Relaxed structures from a DFT study of interstitial H near the interface of nitrided SiO2 on 4H-SiC(11-20)

They can include metastable forms and reference structures, such as a clean host or a free molecule. Learned potentials proposed many of the starting structures, and made any amorphous part.

A periodic cell (C68H5N12O60Si107, charge -1), relaxed in r2SCAN:
252
Lattice="10.6618 0 0 0 10.0772 0 0.2082 1.0451 27.3764" pbc="T T T"
Si 2.638 0.173 0.59
C 2.718 2.134 0.557
Si 0.942 2.872 0.633
Si 8.014 0.397 0.728
Si 9.949 5.383 0.684
Si 6.179 7.811 0.723
C 6.311 9.686 0.695
Si 6.267 2.857 0.787
N 0.868 4.629 0.838
Si 4.583 5.299 0.788
Si 0.927 7.835 0.761
N 1.004 9.603 0.847
N 7.855 2.15 0.904
N 6.212 4.609 0.896
N 4.613 7.042 0.921
N 9.996 7.135 0.884
C 0.039 2.128 2.127
C 8.934 4.666 2.123
C 3.643 9.688 2.074
Si 0.068 0.241 2.17
Si 5.38 0.268 2.189
C 5.354 2.148 2.245
Si 3.578 2.731 2.215
Si 8.915 2.777 2.174
C 3.582 4.63 2.22
Si 1.816 5.261 2.191
Si 7.165 5.285 2.199
C 1.854 7.116 2.175
C 7.209 7.17 2.151
Si 8.985 7.795 2.186
C 8.957 9.698 2.151
Si 3.611 7.779 2.268
Si 8.069 0.243 3.733
C 2.694 2.088 3.729
Si 0.931 2.739 3.721
C 0.935 4.635 3.745
Si 9.83 5.293 3.725
C 9.847 7.188 3.748
Si 1.025 7.82 3.744
Si 6.304 7.791 3.733
H 2.739 8.457 3.72
C 0.887 9.717 3.738
C 6.284 9.69 3.729
Si 2.72 10.195 3.708
C 8.07 2.146 3.75
Si 6.278 2.764 3.762
C 6.293 4.649 3.76
Si 4.502 5.265 3.761
C 4.558 7.142 3.77
Si 3.589 7.825 5.232
Si 0.05 0.246 5.279
Si 5.399 0.245 5.28
C 0.049 2.137 5.283
C 5.388 2.139 5.29
Si 3.595 2.738 5.263
Si 8.943 2.763 5.287
C 3.604 4.632 5.291
C 8.941 4.652 5.275
Si 1.824 5.266 5.285
Si 7.167 5.285 5.287
C 1.823 7.142 5.316
C 7.183 7.178 5.28
Si 8.959 7.798 5.276
C 3.64 9.719 5.313
C 8.939 9.688 5.285
C 2.714 2.138 6.828
C 8.049 2.138 6.831
Si 0.939 2.756 6.818
Si 6.27 2.765 6.819
C 0.939 4.638 6.831
C 6.274 4.653 6.828
Si 4.493 5.288 6.816
Si 9.832 5.281 6.814
C 4.496 7.179 6.817
C 9.833 7.174 6.828
Si 0.949 7.792 6.82
Si 6.27 7.798 6.806
C 0.948 9.685 6.828
C 6.283 9.688 6.821
Si 2.728 10.324 6.821
Si 8.054 10.317 6.818
Si 3.617 7.798 8.35
Si 5.387 10.319 8.346
C 5.38 2.138 8.358
C 10.713 2.13 8.365
Si 3.604 2.763 8.36
Si 8.937 2.758 8.364
C 8.938 4.647 8.361
C 3.607 4.651 8.364
Si 1.83 5.278 8.355
Si 7.163 5.284 8.355
C 1.839 7.173 8.362
C 7.168 7.176 8.35
Si 8.944 7.797 8.351
C 3.609 9.689 8.372
C 8.947 9.686 8.364
Si 10.723 10.314 8.367
C 2.712 2.136 9.917
C 8.043 2.136 9.913
Si 0.933 2.753 9.9
Si 6.265 2.764 9.887
C 0.939 4.643 9.9
C 6.273 4.652 9.9
Si 4.498 5.284 9.891
Si 9.824 5.275 9.895
C 4.51 7.18 9.906
C 9.84 7.171 9.892
Si 0.958 7.794 9.889
Si 6.286 7.801 9.88
C 0.949 9.684 9.928
C 6.279 9.689 9.884
Si 2.725 10.315 9.909
Si 8.057 10.318 9.896
C 5.383 2.148 11.426
C 10.705 2.129 11.445
C 8.925 4.641 11.448
C 3.62 4.658 11.437
Si 1.834 5.268 11.425
Si 7.151 5.286 11.432
C 1.85 7.175 11.42
C 7.178 7.183 11.418
Si 3.632 7.8 11.444
Si 8.966 7.799 11.421
C 8.942 9.691 11.445
Si 5.4 10.323 11.41
Si 8.92 2.746 11.459
Si 3.593 2.766 11.452
C 3.612 9.697 11.463
Si 10.719 10.308 11.472
C 2.666 2.145 13.042
C 8.02 2.126 13.043
Si 0.891 2.722 13.009
Si 6.251 2.771 12.977
C 0.932 4.626 12.978
C 6.266 4.661 13.017
Si 4.481 5.29 12.993
Si 9.845 5.283 12.954
C 4.555 7.173 13.019
C 9.89 7.171 12.96
Si 0.998 7.789 12.972
Si 6.321 7.798 12.972
C 6.294 9.693 12.955
Si 2.708 10.337 13.006
Si 8.072 10.298 13.008
C 0.952 9.677 13.082
N 2.014 7.107 14.245
N 10.576 2.006 14.329
N 5.226 2.144 14.261
N 3.493 4.627 14.315
N 7.324 7.139 14.278
Si 1.882 5.371 14.408
Si 8.938 7.817 14.434
N 9.01 9.58 14.353
Si 5.348 10.457 14.369
Si 8.991 2.765 14.535
Si 3.643 2.874 14.465
C 8.998 4.669 14.546
Si 7.242 5.38 14.46
Si 3.591 7.822 14.478
C 3.652 9.687 14.487
Si 10.599 10.33 14.562
H 3.143 10.042 15.393
O 6.347 10.118 15.586
O 0.919 5.155 15.731
H 8.414 2.274 15.807
O 6.465 4.931 15.809
O 9.643 7.111 15.751
Si 9.979 5.5 15.912
O 4.179 7.322 15.913
O 3.145 2.522 15.998
O 0.439 9.903 16.087
O 4.155 4.685 17.131
Si 5.739 5.05 17.227
Si 6.397 10.016 17.164
Si 3.334 3.323 17.41
O 9.539 5.053 17.409
Si 4.639 7.595 17.433
O 5.142 9.118 17.633
O 7.778 9.336 17.588
Si 0.532 9.974 17.717
O 6.415 1.41 17.783
O 5.842 6.564 17.77
O 0.396 1.445 18.138
O 1.9 3.583 18.079
O 6.406 3.999 18.251
O 1.956 9.431 18.262
O 4.219 2.503 18.506
O 3.431 7.336 18.474
O 10.081 9.148 18.577
Si 5.827 2.565 18.716
Si 0.951 2.667 19.018
Si 9.875 5.026 18.987
Si 8.525 9.282 19.012
O 0.433 6.052 19.311
Si 2.745 8.513 19.343
O 10.326 3.543 19.448
O 7.884 8.022 19.793
O 8.618 5.493 19.907
O 8.261 10.589 19.943
O 3.937 9.331 20.061
O 6.301 2.332 20.226
O 1.831 2.172 20.275
O 1.784 7.914 20.502
Si 0.657 6.792 20.741
Si 8.429 6.866 20.771
Si 7.204 1.207 20.966
O 9.897 7.412 21.224
Si 4.557 9.781 21.481
O 6.142 10.15 21.455
Si 2.351 1.844 21.757
O 3.742 1.04 21.854
O 1.029 5.713 21.893
O 7.459 6.627 22.029
O 8.058 1.966 22.114
O 1.163 0.989 22.459
O 4.307 8.572 22.52
O 2.652 3.176 22.629
O 9.688 4.112 22.641
O 7.006 4.22 22.926
Si 8.329 3.278 23.039
Si 0.179 5.159 23.166
Si 6.837 5.796 23.293
O 5.299 6.303 23.544
Si 4.934 7.88 23.84
O 10.165 6.37 23.961
O 6.387 8.53 24.052
Si 1.015 10.849 24.059
Si 2.319 3.401 24.203
O 1.211 4.56 24.242
O 10.126 10.721 24.419
O 1.916 9.595 24.486
O 8.582 2.787 24.564
O 7.688 5.98 24.663
O 1.633 2.069 24.807
O 8.874 8.26 25.041
O 7.555 10.524 24.998
O 3.604 3.75 25.092
Si 9.093 6.662 25.12
O 3.99 8.219 25.116
Si 8.89 1.33 25.194
Si 7.419 8.936 25.205
Si 2.836 9.179 25.757
Si 4.042 4.001 26.633
O 9.536 6.118 26.572
O 6.89 8.4 26.62
O 3.378 10.5 26.582
O 9.17 1.314 26.772
O 5.596 3.479 26.83
H 0.411 3.594 26.773
O 4.115 5.629 26.844
O 1.853 8.378 26.755
H 5.97 11.079 27.188

A periodic cell (C68H5N12O60Si107, charge -1), relaxed in r2SCAN:
252
Lattice="10.6618 0 0 0 10.0772 0 0.2082 1.0451 27.3764" pbc="T T T"
Si 2.625 0.179 0.596
C 2.719 2.129 0.552
Si 0.951 2.911 0.648
Si 8.01 0.398 0.734
Si 9.966 5.385 0.698
Si 6.188 7.81 0.716
C 6.299 9.684 0.701
Si 6.266 2.853 0.785
Si 4.586 5.272 0.761
Si 0.921 7.849 0.763
N 0.994 9.616 0.836
N 7.852 2.147 0.905
N 6.217 4.605 0.881
N 0.886 4.66 0.879
N 4.615 7.034 0.895
N 9.996 7.143 0.891
C 0.035 2.125 2.127
C 8.918 4.671 2.12
C 3.615 9.666 2.12
Si 0.069 0.245 2.164
Si 5.375 0.264 2.203
C 5.351 2.139 2.245
Si 3.587 2.735 2.192
Si 8.91 2.782 2.175
C 3.601 4.594 2.164
Si 7.145 5.28 2.207
C 1.858 7.181 2.199
C 7.199 7.171 2.15
Si 3.638 7.759 2.204
Si 8.972 7.795 2.181
C 8.957 9.7 2.158
Si 1.857 5.291 2.292
Si 2.714 0.223 3.709
Si 8.065 0.255 3.734
C 2.691 2.119 3.727
C 8.059 2.157 3.75
Si 0.903 2.744 3.722
Si 9.803 5.271 3.726
C 9.822 7.18 3.749
Si 6.297 7.801 3.731
C 0.93 9.695 3.738
C 6.289 9.693 3.729
Si 6.262 2.787 3.763
C 0.872 4.601 3.75
C 6.251 4.673 3.758
Si 4.373 5.297 3.759
H 2.716 5.866 3.768
C 4.526 7.201 3.762
Si 0.952 7.804 3.752
Si 1.887 5.304 5.181
Si 0.055 0.243 5.284
Si 5.395 0.24 5.269
C 0.043 2.128 5.283
C 5.387 2.127 5.29
Si 3.605 2.74 5.285
Si 8.935 2.767 5.287
C 3.634 4.59 5.345
C 8.921 4.654 5.279
Si 7.144 5.281 5.279
C 1.827 7.203 5.304
C 7.17 7.178 5.279
Si 3.614 7.805 5.285
Si 8.944 7.797 5.283
C 3.612 9.693 5.268
C 8.94 9.688 5.279
C 2.71 2.126 6.829
C 8.046 2.138 6.832
Si 0.942 2.779 6.807
Si 6.269 2.764 6.82
C 0.954 4.66 6.799
C 6.278 4.651 6.837
Si 4.5 5.264 6.833
Si 9.844 5.28 6.804
C 4.501 7.169 6.831
C 9.83 7.177 6.824
Si 0.942 7.804 6.824
Si 6.275 7.796 6.81
C 0.94 9.691 6.834
C 6.275 9.686 6.816
Si 2.715 10.318 6.814
Si 8.052 10.321 6.815
Si 1.825 5.277 8.336
Si 5.385 10.321 8.345
C 5.378 2.138 8.358
C 10.713 2.14 8.36
Si 3.6 2.762 8.361
Si 8.938 2.763 8.363
C 3.604 4.649 8.376
C 8.943 4.65 8.358
Si 7.17 5.282 8.355
C 1.837 7.175 8.359
C 7.169 7.176 8.351
Si 3.612 7.796 8.359
Si 8.945 7.798 8.351
C 3.608 9.687 8.362
C 8.943 9.689 8.361
Si 10.718 10.326 8.367
C 2.711 2.136 9.917
C 8.042 2.138 9.912
Si 0.931 2.758 9.897
Si 6.265 2.765 9.886
C 0.94 4.646 9.896
C 6.274 4.653 9.901
Si 4.496 5.281 9.896
Si 9.826 5.275 9.892
C 4.509 7.179 9.907
C 9.839 7.172 9.891
Si 0.956 7.795 9.887
Si 6.285 7.801 9.881
C 0.946 9.686 9.924
C 6.277 9.69 9.882
Si 2.722 10.317 9.904
Si 8.055 10.321 9.894
C 5.382 2.149 11.425
C 10.704 2.131 11.443
C 8.925 4.642 11.447
C 3.619 4.658 11.441
Si 1.833 5.269 11.422
Si 7.151 5.287 11.432
C 1.849 7.176 11.418
C 7.178 7.184 11.417
Si 3.63 7.8 11.444
Si 8.966 7.8 11.42
C 8.94 9.693 11.443
Si 5.398 10.325 11.409
Si 8.92 2.748 11.457
Si 3.592 2.766 11.452
C 3.611 9.697 11.457
Si 10.718 10.311 11.47
C 2.665 2.145 13.042
C 8.019 2.127 13.042
Si 0.89 2.723 13.007
Si 6.25 2.772 12.977
C 0.931 4.627 12.977
C 6.266 4.662 13.018
Si 4.481 5.29 12.995
Si 9.844 5.284 12.953
C 4.554 7.173 13.017
C 9.889 7.171 12.958
Si 0.997 7.789 12.97
Si 6.32 7.798 12.971
C 6.293 9.694 12.953
Si 2.706 10.338 13.002
Si 8.071 10.299 13.006
C 0.951 9.678 13.08
N 2.013 7.108 14.243
N 10.575 2.006 14.328
N 5.224 2.144 14.261
N 3.492 4.627 14.318
N 7.323 7.141 14.278
Si 1.881 5.371 14.407
Si 8.937 7.818 14.433
N 9.009 9.58 14.351
Si 5.348 10.457 14.368
Si 8.991 2.766 14.534
Si 3.642 2.874 14.466
C 8.997 4.669 14.546
Si 7.241 5.381 14.461
Si 3.59 7.822 14.476
C 3.651 9.687 14.483
Si 10.599 10.33 14.56
H 3.14 10.043 15.388
O 6.346 10.119 15.585
O 0.918 5.155 15.731
O 9.642 7.112 15.75
H 8.413 2.275 15.806
O 6.464 4.935 15.811
Si 9.978 5.5 15.912
O 4.182 7.321 15.909
O 3.145 2.522 15.999
O 0.439 9.901 16.085
O 4.153 4.685 17.133
Si 5.737 5.051 17.228
Si 6.394 10.016 17.164
Si 3.334 3.321 17.412
O 9.539 5.056 17.409
Si 4.635 7.597 17.43
O 5.137 9.12 17.63
O 7.773 9.335 17.591
Si 0.528 9.977 17.715
O 6.413 1.41 17.783
O 5.835 6.565 17.774
O 0.383 1.449 18.128
O 1.9 3.579 18.084
O 6.405 4 18.252
O 1.954 9.445 18.27
O 4.219 2.504 18.509
O 3.421 7.341 18.465
O 10.079 9.149 18.575
Si 5.827 2.566 18.717
Si 0.944 2.663 19.016
Si 9.875 5.028 18.988
Si 8.524 9.282 19.014
O 0.433 6.053 19.311
Si 2.744 8.517 19.342
O 10.325 3.545 19.45
O 7.884 8.023 19.798
O 8.619 5.495 19.909
O 8.261 10.59 19.945
O 3.943 9.322 20.061
O 6.303 2.333 20.227
O 1.817 2.152 20.272
O 1.784 7.917 20.502
Si 0.658 6.794 20.74
Si 8.431 6.867 20.775
Si 7.205 1.209 20.968
O 9.899 7.414 21.226
Si 4.558 9.777 21.482
O 6.142 10.153 21.459
O 3.737 1.034 21.85
Si 2.342 1.831 21.753
O 1.032 5.715 21.892
O 7.465 6.627 22.035
O 8.061 1.967 22.116
O 1.161 0.972 22.463
O 4.309 8.571 22.525
O 2.639 3.167 22.621
O 9.697 4.108 22.645
O 7.015 4.222 22.934
Si 8.336 3.278 23.042
Si 0.186 5.16 23.167
Si 6.845 5.797 23.302
O 5.305 6.301 23.551
Si 4.939 7.878 23.844
O 10.17 6.369 23.963
O 6.393 8.527 24.05
Si 1.014 10.844 24.064
Si 2.319 3.395 24.197
O 1.225 4.566 24.241
O 10.126 10.712 24.427
O 1.922 9.599 24.5
O 8.59 2.784 24.567
O 7.696 5.982 24.672
O 1.622 2.071 24.806
O 8.883 8.261 25.039
O 7.555 10.523 24.993
O 3.614 3.723 25.08
Si 9.104 6.662 25.128
O 3.998 8.225 25.123
Si 8.891 1.327 25.197
Si 7.427 8.935 25.199
Si 2.843 9.178 25.768
Si 4.046 3.993 26.619
O 9.555 6.127 26.579
O 6.901 8.401 26.617
O 3.387 10.496 26.603
O 9.161 1.303 26.777
O 5.597 3.468 26.828
H 0.417 3.642 26.787
O 4.13 5.626 26.797
O 1.859 8.38 26.768
H 5.965 11.081 27.191

A periodic cell (C68H5N12O60Si107, charge +1), relaxed in r2SCAN:
252
Lattice="10.6618 0 0 0 10.0772 0 0.2082 1.0451 27.3764" pbc="T T T"
C 2.73 2.123 0.548
Si 2.641 0.168 0.576
Si 0.953 2.877 0.618
Si 8.027 0.403 0.704
Si 9.96 5.381 0.662
Si 6.203 7.823 0.684
C 6.309 9.692 0.685
Si 6.271 2.851 0.76
N 0.884 4.64 0.843
Si 4.591 5.277 0.766
Si 0.958 7.839 0.759
N 1.018 9.6 0.846
N 7.856 2.151 0.897
N 6.214 4.606 0.884
N 10.039 7.131 0.892
N 4.635 7.034 0.953
C 0.045 2.128 2.119
C 8.941 4.667 2.111
C 7.231 7.169 2.111
C 3.629 9.657 2.132
C 8.969 9.701 2.142
Si 0.08 0.241 2.155
Si 5.386 0.269 2.179
C 5.35 2.146 2.229
Si 3.581 2.728 2.181
Si 8.916 2.777 2.159
C 3.578 4.626 2.199
Si 1.818 5.264 2.195
Si 7.174 5.276 2.176
C 1.892 7.149 2.234
Si 3.635 7.775 2.19
Si 9.005 7.803 2.156
Si 2.709 0.228 3.701
Si 8.086 0.256 3.722
C 2.692 2.118 3.715
C 8.069 2.152 3.738
Si 0.914 2.751 3.712
Si 6.277 2.756 3.749
C 0.933 4.645 3.739
C 6.29 4.653 3.741
Si 4.489 5.19 3.73
Si 9.819 5.282 3.716
C 9.826 7.185 3.738
Si 0.943 7.8 3.746
Si 6.402 7.833 3.666
C 0.935 9.689 3.732
C 6.293 9.697 3.71
C 4.56 7.126 3.787
H 5.014 7.035 4.794
Si 0.058 0.245 5.279
Si 5.399 0.24 5.267
C 0.049 2.136 5.267
C 5.38 2.132 5.274
Si 3.595 2.743 5.27
Si 8.937 2.763 5.283
C 3.599 4.638 5.277
C 8.937 4.654 5.263
Si 1.815 5.263 5.281
Si 7.166 5.277 5.28
C 1.805 7.167 5.286
C 7.171 7.184 5.253
Si 8.954 7.805 5.282
C 3.604 9.7 5.256
C 8.944 9.692 5.269
Si 3.505 7.856 5.364
C 2.711 2.139 6.815
C 8.044 2.143 6.819
Si 0.932 2.76 6.816
Si 6.266 2.763 6.819
C 0.936 4.648 6.818
C 6.267 4.657 6.814
Si 4.486 5.271 6.826
Si 9.822 5.28 6.816
C 4.486 7.183 6.814
C 9.822 7.176 6.818
Si 0.926 7.803 6.838
Si 6.281 7.815 6.815
C 0.94 9.69 6.823
C 6.273 9.694 6.804
Si 2.71 10.331 6.828
Si 8.054 10.327 6.816
C 5.376 2.143 8.347
C 7.16 7.178 8.337
C 10.708 2.137 8.353
Si 3.6 2.763 8.367
Si 8.931 2.762 8.368
C 3.599 4.653 8.355
C 8.932 4.651 8.351
Si 1.821 5.28 8.362
Si 7.158 5.284 8.358
C 1.831 7.176 8.351
Si 3.604 7.806 8.379
Si 8.937 7.803 8.358
C 3.605 9.694 8.355
C 8.937 9.691 8.352
Si 5.383 10.327 8.351
Si 10.713 10.323 8.375
C 2.707 2.14 9.907
C 8.038 2.14 9.903
Si 0.927 2.757 9.904
Si 6.262 2.767 9.891
C 0.932 4.647 9.891
C 6.268 4.656 9.89
Si 4.493 5.284 9.898
Si 9.817 5.278 9.9
C 4.504 7.181 9.899
C 9.831 7.174 9.883
Si 0.947 7.799 9.896
Si 6.28 7.806 9.886
C 0.941 9.688 9.918
C 6.273 9.693 9.873
Si 2.717 10.322 9.914
Si 8.051 10.323 9.9
C 10.7 2.133 11.437
C 5.377 2.152 11.416
C 8.918 4.644 11.44
C 3.613 4.661 11.429
Si 1.827 5.271 11.43
Si 7.146 5.29 11.436
C 1.843 7.178 11.41
C 7.172 7.186 11.408
Si 8.959 7.803 11.426
C 8.935 9.695 11.436
Si 5.394 10.328 11.414
Si 8.915 2.75 11.463
Si 3.588 2.769 11.458
Si 3.624 7.803 11.451
C 3.607 9.7 11.451
Si 10.713 10.313 11.478
C 6.288 9.696 12.947
C 2.662 2.149 13.035
C 8.015 2.13 13.036
Si 0.886 2.725 13.011
Si 6.247 2.775 12.979
C 0.926 4.629 12.972
C 6.261 4.665 13.009
Si 4.477 5.294 12.997
Si 9.839 5.287 12.958
C 4.548 7.176 13.009
C 9.883 7.174 12.952
Si 0.989 7.792 12.973
Si 6.313 7.802 12.974
Si 2.701 10.341 13.007
Si 8.065 10.302 13.011
C 0.946 9.681 13.073
N 2.01 7.109 14.233
N 10.569 2.007 14.32
N 5.22 2.145 14.25
N 3.487 4.629 14.306
N 7.318 7.141 14.268
N 9.006 9.582 14.342
Si 1.877 5.374 14.411
Si 8.93 7.821 14.437
Si 5.344 10.459 14.373
Si 8.986 2.769 14.538
Si 3.639 2.877 14.471
C 8.992 4.671 14.541
Si 7.235 5.381 14.464
Si 3.585 7.824 14.48
C 3.646 9.69 14.48
Si 10.595 10.332 14.565
H 3.137 10.045 15.387
O 6.351 10.116 15.576
O 0.912 5.155 15.724
O 9.64 7.112 15.742
H 8.404 2.271 15.802
O 6.45 4.926 15.799
Si 9.973 5.501 15.917
O 4.181 7.314 15.899
O 3.14 2.52 15.994
O 0.441 9.891 16.073
O 4.149 4.678 17.123
Si 5.733 5.044 17.227
Si 6.394 10.011 17.161
Si 3.33 3.317 17.416
O 9.529 5.05 17.404
Si 4.636 7.59 17.425
O 5.131 9.116 17.613
O 7.772 9.326 17.581
Si 0.529 9.965 17.71
O 6.411 1.407 17.77
O 5.839 6.561 17.759
O 0.38 1.438 18.11
O 1.893 3.571 18.078
O 6.405 3.993 18.244
O 1.956 9.433 18.256
O 4.218 2.498 18.507
O 3.42 7.328 18.455
O 10.079 9.132 18.562
Si 5.828 2.559 18.711
Si 0.933 2.651 19.003
Si 9.865 5.013 18.986
Si 8.526 9.271 19.004
O 0.427 6.035 19.309
Si 2.741 8.504 19.331
O 10.312 3.527 19.44
O 7.885 8.014 19.79
O 8.609 5.48 19.906
O 8.267 10.58 19.935
O 3.941 9.309 20.052
O 6.306 2.323 20.22
O 1.802 2.136 20.263
O 1.78 7.906 20.492
Si 0.657 6.781 20.732
Si 8.429 6.855 20.763
Si 7.208 1.195 20.954
O 9.897 7.391 21.23
O 6.146 10.137 21.449
Si 4.561 9.775 21.462
Si 2.348 1.82 21.732
O 3.747 1.036 21.834
O 1.04 5.706 21.892
O 7.463 6.618 22.03
O 8.057 1.948 22.117
O 1.181 0.952 22.464
O 4.297 8.581 22.526
O 2.634 3.157 22.61
O 9.682 4.111 22.635
O 7.002 4.206 22.939
Si 8.328 3.268 23.024
Si 0.181 5.15 23.149
Si 6.839 5.784 23.282
O 5.304 6.298 23.552
Si 4.948 7.878 23.817
O 10.181 6.361 23.967
O 6.404 8.53 24.025
Si 1.026 10.83 24.056
Si 2.307 3.382 24.174
O 1.197 4.534 24.241
O 10.138 10.699 24.43
O 1.909 9.574 24.528
O 8.593 2.78 24.558
O 7.686 5.978 24.665
O 1.652 2.045 24.813
O 7.561 10.518 25.026
O 3.596 3.741 25.072
Si 9.095 6.65 25.101
O 4.033 8.222 25.13
O 8.885 8.252 25.067
Si 8.902 1.326 25.176
Si 7.428 8.927 25.176
Si 2.87 9.165 25.752
Si 4.047 3.992 26.592
O 9.536 6.117 26.574
O 6.862 8.388 26.595
O 3.413 10.483 26.61
O 9.186 1.317 26.768
O 5.599 3.475 26.813
H 0.416 3.615 26.762
O 4.113 5.622 26.835
O 1.932 8.356 26.804
H 5.982 11.083 27.167
